Relaxed point defects in PtTl (P6/mmm)

Each is one defect in a periodic cell, named by the atoms that it adds and removes. Nearby atoms may have rearranged, and its site needn't be the most stable one. Unless it was free, the lattice is the bulk crystal's, which may come from another functional.

One Pt vacancy (Pt23Tl24), relaxed in r2SCAN:
47
Lattice="0 0 -9.4451 -5.6644 -9.8111 0 -5.6644 9.8111 0" pbc="T T T"
Tl -8.497 -1.565 -7.151
Tl -8.497 1.565 -7.151
Tl -5.645 -6.548 -7.09
Tl -5.684 -3.263 -7.09
Tl -2.832 -1.635 -7.083
Tl -2.832 1.635 -7.083
Tl -5.684 3.263 -7.09
Tl -5.645 6.548 -7.09
Pt -7.071 -7.362 -4.723
Pt -5.664 -4.906 -4.723
Tl -2.832 -4.902 -4.723
Pt -9.901 -2.46 -4.723
Pt -7.093 -2.46 -4.723
Pt -4.258 -2.449 -4.723
Tl -11.32 0 -4.723
Pt -8.497 0 -4.723
Tl -5.673 0 -4.723
Pt -2.832 0 -4.723
Pt -4.258 2.449 -4.723
Pt -9.901 2.46 -4.723
Pt -7.093 2.46 -4.723
Pt -5.664 4.906 -4.723
Tl -2.832 4.902 -4.723
Pt -7.071 7.362 -4.723
Tl -5.645 -6.548 -2.355
Tl -5.684 -3.263 -2.355
Tl -2.832 -1.635 -2.362
Tl -2.832 1.635 -2.362
Tl -5.684 3.263 -2.355
Tl -5.645 6.548 -2.355
Tl -8.497 -1.565 -2.294
Tl -8.497 1.565 -2.294
Pt -5.664 -4.906 0
Tl -2.832 -4.901 0
Pt -9.911 -2.433 0
Pt -7.082 -2.433 0
Pt -4.247 -2.437 0
Pt -1.417 -2.437 0
Tl -11.215 0 0
Tl -5.779 0 0
Pt -2.832 0 0
Pt -9.911 2.433 0
Pt -7.082 2.433 0
Pt -4.247 2.437 0
Pt -1.417 2.437 0
Pt -5.664 4.906 0
Tl -2.832 4.901 0

One Tl vacancy (Pt24Tl23), relaxed in r2SCAN:
47
Lattice="0 0 -9.4451 -5.6644 -9.8111 0 -5.6644 9.8111 0" pbc="T T T"
Tl -5.664 -9.798 -9.426
Tl -8.485 -4.912 -9.426
Tl -2.844 -4.912 -9.426
Pt -9.909 -2.45 -9.426
Pt -7.075 -2.462 -9.418
Pt -4.254 -2.462 -9.418
Pt -1.42 -2.45 -9.426
Pt -8.502 0.01 -9.418
Pt -2.827 0.01 -9.418
Pt -7.091 2.452 -9.418
Pt -4.238 2.452 -9.418
Pt -5.664 4.901 -9.426
Tl -5.664 0 -9.342
Tl -5.664 -3.644 -7.084
Tl -8.425 -1.594 -7.084
Tl -2.904 -1.594 -7.084
Tl -8.82 1.822 -7.084
Tl -2.509 1.822 -7.084
Tl -5.664 3.188 -7.084
Tl -5.664 6.541 -7.084
Tl -5.664 0 -4.825
Tl -5.664 -9.798 -4.742
Tl -8.485 -4.912 -4.742
Tl -2.844 -4.912 -4.742
Pt -9.909 -2.45 -4.742
Pt -7.075 -2.462 -4.749
Pt -4.254 -2.462 -4.749
Pt -1.42 -2.45 -4.742
Pt -8.502 0.01 -4.749
Pt -2.827 0.01 -4.749
Pt -7.091 2.452 -4.749
Pt -4.238 2.452 -4.749
Pt -5.664 4.901 -4.742
Pt -7.059 -7.346 -4.64
Pt -4.27 -7.346 -4.64
Pt -5.664 -4.93 -4.64
Tl -5.664 -6.541 -2.361
Tl -5.664 -3.205 -2.361
Tl -8.499 -1.637 -2.361
Tl -2.83 -1.637 -2.361
Tl -8.44 1.602 -2.361
Tl -2.889 1.602 -2.361
Tl -5.664 3.273 -2.361
Tl -5.664 6.541 -2.361
Pt -7.059 -7.346 -0.083
Pt -4.27 -7.346 -0.083
Pt -5.664 -4.93 -0.083
